Relaxed structures: Fm-3m Al(111) on Pm-3m NbRh3(111)

4 cells of Al(111) on 1 of NbRh3(111), with [01-1] along [10-1]; the film is strained by −3.0% and −3.0% in the plane and +2.4% along its normal. The learned potential PET-MAD placed the film on the substrate, for up to three pairs of terminations. DFT then relaxed up to 6 Å on each side of the interface, with the rest of the substrate held and the rest of the film rigid, and the same atoms of each slab alone.

The interface (Al24Nb6Rh18), relaxed in r2SCAN+rVV10:
48
Lattice="5.4584 0 0 -2.7292 4.7271 0 0 0 38.4" pbc="T T F"
Rh 0.001 1.598 6.747
Rh -1.35 3.929 6.745
Rh 1.344 3.933 6.745
Nb 2.73 1.577 6.845
Nb -0.005 3.155 8.848
Rh 1.36 0.788 8.952
Rh 4.095 0.787 8.952
Rh 2.728 3.155 8.952
Nb 0 0 11.171
Rh 2.729 0 11.171
Rh -1.365 2.364 11.171
Rh 1.365 2.364 11.171
Nb 2.734 1.573 13.322
Rh -0.001 1.575 13.389
Rh -1.361 3.938 13.39
Rh 1.365 3.94 13.389
Rh 1.383 0.799 15.605
Rh 4.079 0.796 15.605
Rh 2.729 3.13 15.605
Nb 0.004 3.149 15.697
Nb -2.718 4.721 17.624
Rh 2.736 0.021 17.93
Rh 1.39 2.35 17.931
Rh 4.08 2.348 17.93
Al 0.002 3.151 19.868
Al 1.356 0.78 19.971
Al 4.107 0.781 19.967
Al 2.732 3.164 19.971
Al -0.005 1.59 22.273
Al 2.72 1.582 22.296
Al -1.361 3.938 22.276
Al 1.351 3.939 22.273
Al 2.701 0.018 24.624
Al 5.43 0.018 24.624
Al 1.336 2.382 24.624
Al 4.065 2.382 24.624
Al 1.336 0.806 26.977
Al 4.065 0.806 26.977
Al -0.029 3.17 26.977
Al 2.701 3.17 26.977
Al -0.024 1.593 29.332
Al 2.705 1.593 29.332
Al -1.388 3.957 29.332
Al 1.341 3.957 29.332
Al 2.707 0.013 31.702
Al 5.437 0.013 31.702
Al 1.343 2.376 31.702
Al 4.072 2.376 31.702

The strained slab of Fm-3m Al(111) alone (Al24), relaxed in r2SCAN+rVV10:
24
Lattice="5.4584 0 0 -2.7292 4.7271 0 0 0 25.6" pbc="T T F"
Al 1.369 0.789 6.864
Al 4.098 0.788 6.864
Al 0.004 3.152 6.864
Al 2.734 3.152 6.864
Al 0.008 1.578 9.263
Al 2.737 1.578 9.263
Al -1.356 3.941 9.263
Al 1.373 3.941 9.263
Al 0.002 0.01 11.62
Al 2.731 0.01 11.62
Al -1.363 2.374 11.62
Al 1.367 2.374 11.62
Al 1.367 0.798 13.972
Al 4.096 0.798 13.972
Al 0.002 3.161 13.972
Al 2.731 3.161 13.972
Al 0.007 1.585 16.327
Al 2.736 1.585 16.327
Al -1.358 3.948 16.327
Al 1.371 3.948 16.327
Al 0.009 0.004 18.698
Al 2.738 0.004 18.698
Al -1.356 2.368 18.698
Al 1.373 2.368 18.698
